Relaxed structures: Cmcm LaRh(001) on Pnma LaBO3(011)

5 cells of LaRh(001) on 2 of LaBO3(011), with [510] along [11-1]; the film is strained by +0.9% and −2.3% in the plane and +1.9% along its normal. The learned potential PET-MAD placed the film on the substrate, for up to three pairs of terminations. DFT then relaxed up to 6 Å on each side of the interface, with the rest of the substrate held and the rest of the film rigid, and the same atoms of each slab alone.

The interface (40 B, 70 La, 120 O and 30 Rh atoms), relaxed in r2SCAN+rVV10:
260
Lattice="5.8061 9.6911 0 -5.8061 9.6911 0 0 0 46.08" pbc="T T F"
O 0.727 4.837 6.884
O -3.635 9.682 6.884
O 2.171 9.682 6.884
O 0.727 14.528 6.884
La -4.365 7.288 7.058
La 1.441 7.288 7.058
La -4.339 12.136 7.058
La 1.467 12.136 7.058
O -0.475 1.282 7.622
O -2.424 6.127 7.622
O 3.382 6.127 7.622
O -0.475 10.973 7.622
O -0.476 8.512 7.653
O -2.425 13.358 7.654
O 3.381 13.358 7.654
O -0.476 18.203 7.653
B 0.54 4.844 8.229
B -2.422 4.907 8.242
B -3.447 9.689 8.228
B 2.359 9.689 8.228
B -0.479 9.752 8.241
B 5.327 9.752 8.241
B 0.54 14.535 8.229
B -2.422 14.598 8.242
O 0.53 6.037 8.932
O -3.432 10.882 8.931
O 2.374 10.882 8.931
O 0.53 15.728 8.932
O 0.569 3.669 8.966
O -3.471 8.514 8.965
O 2.335 8.514 8.965
O 0.569 13.361 8.966
O -2.353 4.925 9.64
O -0.549 9.77 9.639
O 5.257 9.77 9.639
O -2.353 14.616 9.64
La -1.472 2.51 9.73
La -1.429 7.358 9.729
La 4.377 7.358 9.729
La -1.472 12.201 9.73
La 1.511 5.034 11.165
La -4.411 9.88 11.163
La 1.395 9.88 11.163
La 1.511 14.725 11.165
O 0.535 7.423 11.302
O -3.438 12.27 11.302
O 2.369 12.27 11.302
O 0.535 17.114 11.302
O -0.511 1.551 11.936
O -0.573 3.931 11.856
O -2.392 6.396 11.936
O 3.414 6.396 11.936
O -2.33 8.776 11.856
O 3.476 8.776 11.856
O -0.511 11.242 11.936
O -0.573 13.622 11.856
B -0.488 2.768 12.577
B -2.415 7.614 12.577
B 3.391 7.614 12.577
B -0.488 12.459 12.577
B 0.488 7.457 12.675
B -3.391 12.302 12.675
B 2.415 12.302 12.675
B 0.488 17.148 12.675
O 0.511 8.674 13.316
O -3.414 13.52 13.316
O 2.392 13.52 13.316
O 0.511 18.365 13.316
O 0.573 6.294 13.396
O -3.476 11.14 13.396
O 2.33 11.14 13.396
O 0.573 15.985 13.396
O -0.511 2.801 13.953
O -2.392 7.647 13.953
O 3.414 7.647 13.953
O -0.511 12.493 13.953
La -1.491 5.194 14.078
La -1.412 10.039 14.078
La 4.394 10.039 14.078
La -1.491 14.885 14.078
La 1.412 2.878 15.515
La -4.315 7.724 15.515
La 1.491 7.724 15.515
La 1.412 12.569 15.515
O 2.392 5.271 15.64
O -5.295 10.116 15.64
O 0.511 10.116 15.64
O 2.392 14.962 15.64
O -0.573 6.623 16.197
O -2.33 11.469 16.197
O 3.476 11.469 16.197
O -0.573 16.314 16.197
O -0.511 4.243 16.277
O -2.392 9.089 16.277
O 3.414 9.089 16.277
O -0.511 13.934 16.277
B -0.488 5.461 16.918
B -2.415 10.306 16.918
B 3.391 10.306 16.918
B -0.488 15.152 16.918
B 2.415 5.304 17.016
B -5.318 10.149 17.016
B 0.488 10.149 17.016
B 2.415 14.995 17.016
O 0.511 1.676 17.657
O 2.33 4.141 17.737
O -3.414 6.521 17.657
O 2.392 6.521 17.657
O -5.233 8.987 17.737
O 0.573 8.987 17.737
O 0.511 11.367 17.657
O 2.33 13.832 17.737
O -0.511 5.494 18.294
O -2.392 10.34 18.294
O 3.414 10.34 18.294
O -0.511 15.185 18.294
La -1.412 3.041 18.419
La -1.491 7.886 18.419
La 4.315 7.887 18.419
La -1.412 12.732 18.419
La 1.412 5.571 19.856
La -4.315 10.416 19.856
La 1.491 10.416 19.856
La 1.412 15.262 19.856
O 0.511 3.118 19.981
O -3.414 7.963 19.981
O 2.392 7.963 19.981
O 0.511 12.809 19.981
O -2.33 4.471 20.538
O -0.573 9.316 20.538
O 5.233 9.316 20.538
O -2.33 14.162 20.538
O -0.511 6.936 20.619
O -2.392 11.782 20.619
O 3.414 11.782 20.619
O -0.511 16.627 20.619
B -0.488 8.153 21.259
B -2.415 12.999 21.259
B 3.391 12.999 21.259
B -0.488 17.845 21.259
B 0.488 3.151 21.357
B -3.391 7.996 21.357
B 2.415 7.996 21.357
B 0.488 12.842 21.357
O 0.511 4.368 21.998
O -3.414 9.214 21.998
O 2.392 9.214 21.998
O 0.511 14.059 21.998
O 0.573 1.988 22.078
O -3.476 6.834 22.078
O 2.33 6.834 22.078
O 0.573 11.679 22.078
O -0.514 8.187 22.632
O -2.386 13.027 22.633
O 3.408 13.024 22.631
O -0.52 17.868 22.631
La -1.402 5.737 22.761
La -1.498 10.575 22.754
La 4.293 10.596 22.754
La -1.393 15.433 22.772
La 1.508 3.412 24.18
La -4.391 8.249 24.193
La 1.43 8.29 24.196
La 1.48 13.094 24.225
O 0.52 5.801 24.329
O 0.495 15.499 24.406
O -3.34 10.608 24.467
O 2.443 10.652 24.505
O -0.567 2.339 24.772
O -2.449 4.834 24.889
O -2.331 7.188 24.865
O 3.472 7.153 24.886
O -0.422 9.681 24.895
O 5.356 9.667 24.859
O -0.605 12.04 24.873
O -2.415 14.49 24.957
B -0.472 1.185 25.511
B -2.49 6.024 25.59
B 3.363 6.002 25.625
B -0.595 10.862 25.57
B 0.569 5.885 25.706
B -3.465 10.681 25.847
B 0.537 15.511 25.798
B 2.339 10.742 25.9
O 0.613 7.115 26.298
O 0.665 4.72 26.429
O -3.58 11.939 26.416
O 2.281 12.003 26.449
O 0.597 16.744 26.408
O 0.58 14.306 26.451
O -3.6 9.531 26.588
O 2.252 9.571 26.616
O -0.542 1.222 26.868
La -1.441 3.598 26.861
O -2.523 6.03 26.949
La -1.378 8.368 26.926
La 4.435 8.433 26.907
O -0.944 10.832 26.894
O 3.357 6.028 27.003
La -1.544 13.251 26.964
La -4.635 11.017 28.664
La 1.458 5.589 28.771
La -4.207 7.056 28.838
Rh -0.44 11.125 28.968
La 1.512 13.101 28.983
Rh -1.215 15.327 29.086
La 1.655 9.372 29.168
Rh -0.993 3.485 29.446
Rh -0.958 7.537 29.416
Rh 4.88 8.902 29.413
Rh 1.229 3.427 30.947
Rh 0.897 15.04 30.868
La -1.706 13.171 30.956
Rh -4.709 9.272 31.139
La -1.633 5.42 31.216
Rh 1.057 7.341 31.212
La -1.707 9.372 31.171
La 4.106 7.21 31.311
Rh 1.016 11.239 31.264
La 4.213 11.199 31.27
Rh -1.003 3.463 33.188
La 1.562 5.347 33.165
Rh -1.08 7.332 33.224
La -4.254 7.356 33.155
La 1.54 9.277 33.246
La -4.203 11.243 33.152
Rh -1.101 11.28 33.199
La 1.512 13.179 33.197
Rh -1.059 15.002 33.22
Rh 4.777 9.3 33.251
Rh 1.006 3.485 35.239
Rh 1.006 7.362 35.239
Rh -4.8 9.3 35.239
Rh 1.006 11.238 35.239
Rh 1.006 15.114 35.239
La -1.62 5.392 35.273
La 4.186 7.33 35.273
La -1.62 9.269 35.273
La 4.186 11.207 35.273
La -1.62 13.145 35.273
Rh -1.162 3.454 37.285
La 1.593 5.43 37.331
Rh -1.162 7.331 37.285
La -4.213 7.368 37.331
La 1.593 9.306 37.331
Rh 4.644 9.269 37.285
La -4.213 11.245 37.331
Rh -1.162 11.207 37.285
La 1.593 13.183 37.331
Rh -1.162 15.083 37.285
Rh 0.817 3.546 39.193
Rh 0.817 7.423 39.193
Rh -4.989 9.361 39.193
Rh 0.817 11.299 39.193
Rh 0.817 15.176 39.193
La -1.336 5.412 39.364
La -1.336 9.289 39.364
La 4.47 11.227 39.364
La -1.336 13.165 39.364
La -1.336 17.042 39.364

The strained slab of Cmcm LaRh(001) alone (30 La and 30 Rh atoms), relaxed in r2SCAN+rVV10:
60
Lattice="5.8061 9.6911 0 -5.8061 9.6911 0 0 0 24" pbc="T T F"
La -4.405 11.32 6.702
Rh -1.199 12.389 6.698
La 1.856 5.416 6.813
Rh 4.313 8.565 6.795
La 1.858 9.148 6.823
La 1.197 13.164 6.765
Rh -1.494 15.246 6.801
Rh -0.485 3.244 6.929
La 1.394 17.016 6.881
Rh -0.946 7.404 7.121
Rh -4.913 9.297 8.6
Rh 0.99 11.224 8.628
La -1.561 9.38 8.659
La -1.571 5.472 8.799
La 4.211 11.213 8.831
Rh 0.995 15.176 8.819
Rh 1.047 7.401 8.982
Rh 1.109 3.485 9.092
La 4.156 7.323 9.097
La -1.648 13.223 9.105
Rh -1.055 3.491 10.931
Rh -0.96 11.147 10.896
La -4.176 11.229 10.938
La 1.675 13.196 10.932
La 1.572 5.48 11.033
La -4.112 7.422 10.954
Rh -1.062 7.46 10.963
La 1.595 9.353 10.95
Rh 4.842 9.407 10.951
Rh -0.929 15.146 11.052
Rh 1.088 3.543 13
La -1.539 5.45 13.034
Rh 1.088 7.42 13
La 4.267 7.389 13.034
La -1.539 9.327 13.034
Rh -4.718 9.358 13
Rh 1.088 11.296 13
La 4.267 11.265 13.034
La -1.539 13.203 13.034
Rh 1.088 15.173 13
Rh -1.081 3.512 15.047
Rh -1.081 7.389 15.047
Rh 4.725 9.327 15.047
Rh -1.081 11.265 15.047
Rh -1.081 15.142 15.047
La 1.674 5.488 15.093
La -4.132 7.426 15.093
La 1.674 9.364 15.093
La -4.132 11.303 15.093
La 1.674 13.241 15.093
Rh 0.898 3.605 16.954
Rh 0.898 7.481 16.954
Rh -4.908 9.419 16.954
Rh 0.898 11.357 16.954
Rh 0.898 15.234 16.954
La -1.255 5.471 17.126
La -1.255 9.347 17.126
La 4.551 11.285 17.126
La -1.255 13.223 17.126
La -1.255 17.1 17.126
